Relaxed structures: P63mc AlN(10-10) on R-3m AgScO2(01-12)

4 cells of AlN(10-10) on 3 of AgScO2(01-12), with [1-210] along [01-1-1]; the film is strained by +4.2% and −3.5% in the plane and −0.3% along its normal. The learned potential PET-MAD placed the film on the substrate, for up to three pairs of terminations. DFT then relaxed up to 6 Å on each side of the interface, with the rest of the substrate held and the rest of the film rigid, and the same atoms of each slab alone.

The interface (21 Ag, 56 Al, 56 N, 42 O and 21 Sc atoms), relaxed in r2SCAN+rVV10:
196
Lattice="0 6.4604 0 -9.5981 0 0 0 0 50.4" pbc="T T F"
O -6.4 3.623 7.379
O -3.201 3.623 7.379
O -0.001 3.623 7.379
Ag -6.4 1.649 7.959
Ag -3.2 1.649 7.959
Ag -0.001 1.649 7.959
Sc -7.997 4.682 7.969
Sc -4.798 4.682 7.969
Sc -1.598 4.682 7.969
O -6.399 6.079 8.404
O -3.199 6.079 8.404
O 0 6.079 8.404
O -7.998 4.469 9.983
O -4.799 4.469 9.983
O -1.599 4.469 9.983
Sc -6.399 5.757 10.488
Sc -3.2 5.757 10.488
Sc 0 5.757 10.488
Ag -7.998 2.486 10.565
Ag -4.798 2.486 10.565
Ag -1.599 2.486 10.565
O -7.997 0.5 11.1
O -4.798 0.5 11.1
O -1.599 0.5 11.1
O -6.399 5.272 12.559
O -3.199 5.272 12.559
O 0 5.272 12.559
Sc -7.998 0.061 13.15
Sc -4.799 0.061 13.15
Sc -1.6 0.061 13.15
Ag -6.399 3.292 13.15
Ag -3.199 3.292 13.15
Ag 0 3.292 13.15
O -6.399 1.311 13.741
O -3.199 1.311 13.741
O 0 1.311 13.741
O -7.998 6.064 15.214
O -4.799 6.064 15.214
O -1.6 6.064 15.214
Sc -6.399 0.854 15.805
Sc -3.199 0.854 15.805
Sc 0 0.854 15.805
Ag -7.998 4.084 15.805
Ag -4.799 4.084 15.805
Ag -1.6 4.084 15.805
O -7.998 2.103 16.396
O -4.799 2.103 16.396
O -1.6 2.103 16.396
O -6.399 0.396 17.869
O -3.199 0.396 17.869
O 0 0.396 17.869
Sc -7.998 1.646 18.46
Sc -4.799 1.646 18.46
Sc -1.6 1.646 18.46
Ag -6.399 4.876 18.46
Ag -3.199 4.876 18.46
Ag 0 4.876 18.46
O -6.399 2.896 19.051
O -3.199 2.896 19.051
O 0 2.896 19.051
O -8.004 1.215 20.546
O -4.816 1.231 20.525
O -1.571 1.222 20.529
Ag -4.822 5.705 20.946
Ag -1.571 5.692 20.976
Sc -6.434 2.446 21.134
Sc -3.181 2.421 21.063
Sc -9.573 2.449 21.176
Ag -8.003 5.71 21.175
O -4.864 3.708 21.392
O -1.523 3.707 21.492
O -8.005 3.769 21.858
O -3.207 2.325 23.131
O -3.222 5.011 23.153
O -6.364 2.241 23.257
O -0.001 2.201 23.322
Sc -4.684 3.668 23.37
Sc -1.775 3.708 23.509
Ag -6.252 0.217 23.744
Ag -0.051 0.192 23.878
Sc -8.001 3.444 23.954
Ag -3.144 0.339 24.244
O -6.066 4.672 24.403
O -0.207 4.605 24.49
N -2.707 4.212 26.094
N -7.633 1.006 26.204
Al -5.958 4.325 26.179
Al -0.845 4.309 26.205
N -2.834 1.007 26.282
N -7.777 4.173 26.272
Al -5.83 1.025 26.366
Al -1.033 1.018 26.404
N -5.236 2.698 26.929
Al -3.327 2.687 26.945
N -0.439 2.627 27.032
N -5.232 5.847 27.016
Al -3.326 5.775 26.957
Al -8.163 5.853 27.015
Al -8.168 2.578 27.075
N -0.428 5.897 27.091
Al -5.747 2.647 28.824
N -2.869 2.634 28.828
N -2.857 5.838 28.836
N -7.627 2.611 28.881
Al -0.99 2.641 28.852
N -7.634 5.853 28.857
Al -5.755 5.853 28.851
Al -0.981 5.853 28.88
Al -8.156 1.002 29.711
N -5.242 1.021 29.676
Al -3.358 1.008 29.683
N -0.454 1.021 29.697
Al -8.15 4.238 29.702
N -5.244 4.243 29.694
Al -3.362 4.238 29.703
N -0.442 4.238 29.699
N -7.647 1.01 31.521
Al -5.762 1.01 31.508
N -2.848 1.01 31.521
Al -0.963 1.01 31.508
N -7.647 4.24 31.521
Al -5.762 4.24 31.508
N -2.848 4.24 31.521
Al -0.963 4.24 31.508
Al -8.162 2.626 32.384
N -5.248 2.625 32.372
Al -3.363 2.626 32.384
N -0.449 2.625 32.372
Al -8.162 5.856 32.384
N -5.248 5.856 32.372
Al -3.363 5.856 32.384
N -0.449 5.856 32.372
N -7.647 2.625 34.199
Al -5.762 2.625 34.187
N -2.848 2.625 34.199
Al -0.963 2.625 34.187
N -7.647 5.855 34.199
Al -5.762 5.855 34.187
N -2.848 5.855 34.199
Al -0.963 5.855 34.187
Al -8.162 1.01 35.063
N -5.248 1.01 35.05
Al -3.363 1.01 35.063
N -0.449 1.01 35.05
Al -8.162 4.241 35.063
N -5.248 4.24 35.05
Al -3.363 4.241 35.063
N -0.449 4.24 35.05
N -7.647 1.01 36.877
Al -5.762 1.01 36.865
N -2.848 1.01 36.877
Al -0.963 1.01 36.865
N -7.647 4.24 36.877
Al -5.762 4.24 36.865
N -2.848 4.24 36.877
Al -0.963 4.24 36.865
Al -8.162 2.626 37.741
N -5.248 2.625 37.729
Al -3.363 2.626 37.741
N -0.449 2.625 37.729
Al -8.162 5.856 37.741
N -5.248 5.856 37.729
Al -3.363 5.856 37.741
N -0.449 5.856 37.729
N -7.642 2.624 39.558
Al -5.75 2.626 39.551
N -2.843 2.624 39.558
Al -0.951 2.626 39.551
N -7.642 5.854 39.558
Al -5.75 5.856 39.551
N -2.843 5.854 39.558
Al -0.951 5.856 39.551
Al -8.17 1.01 40.375
N -5.247 1.011 40.401
Al -3.371 1.01 40.375
N -0.449 1.011 40.401
Al -8.17 4.24 40.375
N -5.247 4.241 40.401
Al -3.371 4.24 40.375
N -0.449 4.241 40.401
N -7.623 1.009 42.232
N -2.823 1.009 42.232
N -7.623 4.239 42.232
N -2.823 4.239 42.232
Al -5.736 1.01 42.289
Al -0.937 1.01 42.289
Al -5.736 4.24 42.289
Al -0.937 4.24 42.289
Al -8.267 2.624 42.846
Al -3.468 2.624 42.846
Al -8.267 5.855 42.846
Al -3.468 5.855 42.846
N -5.23 2.626 43.03
N -0.431 2.626 43.03
N -5.23 5.856 43.03
N -0.431 5.856 43.03

The strained slab of P63mc AlN(10-10) alone (56 Al and 56 N atoms), relaxed in r2SCAN+rVV10:
112
Lattice="0 6.4604 0 -9.5981 0 0 0 0 30.24" pbc="T T F"
N -7.624 1.014 6.717
N -2.825 1.014 6.716
N -7.624 4.244 6.717
N -2.825 4.244 6.717
Al -5.862 1.014 6.898
Al -1.063 1.014 6.898
Al -5.863 4.244 6.898
Al -1.063 4.244 6.898
Al -8.132 2.629 7.453
N -5.218 2.629 7.518
Al -3.333 2.629 7.453
N -0.419 2.629 7.518
Al -8.132 5.859 7.453
N -5.218 5.859 7.518
Al -3.333 5.859 7.453
N -0.419 5.859 7.518
N -7.643 2.629 9.345
N -2.844 2.629 9.345
N -7.643 5.859 9.345
N -2.844 5.859 9.345
Al -5.768 2.629 9.365
Al -0.969 2.629 9.365
Al -5.768 5.859 9.365
Al -0.969 5.859 9.365
Al -8.147 1.014 10.189
N -5.239 1.014 10.187
Al -3.348 1.014 10.189
N -0.44 1.014 10.187
Al -8.147 4.244 10.189
N -5.239 4.244 10.187
Al -3.348 4.244 10.189
N -0.44 4.244 10.187
N -7.644 1.014 12.016
Al -5.758 1.014 12.004
N -2.845 1.014 12.016
Al -0.959 1.014 12.004
N -7.644 4.244 12.016
Al -5.758 4.244 12.004
N -2.845 4.244 12.016
Al -0.959 4.244 12.004
Al -8.159 2.629 12.88
N -5.245 2.629 12.868
Al -3.359 2.629 12.88
N -0.446 2.629 12.868
Al -8.159 5.859 12.88
N -5.245 5.859 12.868
Al -3.359 5.859 12.88
N -0.446 5.859 12.868
N -7.644 2.629 14.695
Al -5.758 2.629 14.682
N -2.845 2.629 14.695
Al -0.959 2.629 14.682
N -7.644 5.859 14.695
Al -5.758 5.859 14.682
N -2.845 5.859 14.695
Al -0.959 5.859 14.682
N -5.245 1.014 15.546
N -0.446 1.014 15.546
N -5.245 4.244 15.546
N -0.446 4.244 15.546
Al -8.159 1.014 15.558
Al -3.359 1.014 15.558
Al -8.159 4.244 15.558
Al -3.359 4.244 15.558
N -7.644 1.014 17.373
Al -5.758 1.014 17.361
N -2.845 1.014 17.373
Al -0.959 1.014 17.361
N -7.644 4.244 17.373
Al -5.758 4.244 17.361
N -2.845 4.244 17.373
Al -0.959 4.244 17.361
Al -8.159 2.629 18.237
N -5.245 2.629 18.224
Al -3.359 2.629 18.237
N -0.446 2.629 18.224
Al -8.159 5.859 18.237
N -5.245 5.859 18.224
Al -3.359 5.859 18.237
N -0.446 5.859 18.224
Al -5.747 2.63 20.046
Al -0.948 2.63 20.046
Al -5.747 5.86 20.046
Al -0.948 5.86 20.046
N -7.639 2.628 20.053
N -2.84 2.628 20.053
N -7.639 5.858 20.053
N -2.84 5.858 20.053
Al -8.166 1.013 20.871
N -5.244 1.014 20.897
Al -3.367 1.013 20.871
N -0.445 1.014 20.897
Al -8.166 4.244 20.871
N -5.244 4.245 20.897
Al -3.367 4.244 20.871
N -0.445 4.245 20.897
N -7.619 1.013 22.728
N -2.82 1.013 22.728
N -7.619 4.243 22.728
N -2.82 4.243 22.728
Al -5.732 1.014 22.784
Al -0.933 1.014 22.784
Al -5.732 4.244 22.784
Al -0.933 4.244 22.784
Al -8.263 2.628 23.341
Al -3.464 2.628 23.341
Al -8.263 5.859 23.341
Al -3.464 5.859 23.341
N -5.226 2.63 23.526
N -0.427 2.63 23.526
N -5.226 5.86 23.526
N -0.427 5.86 23.526
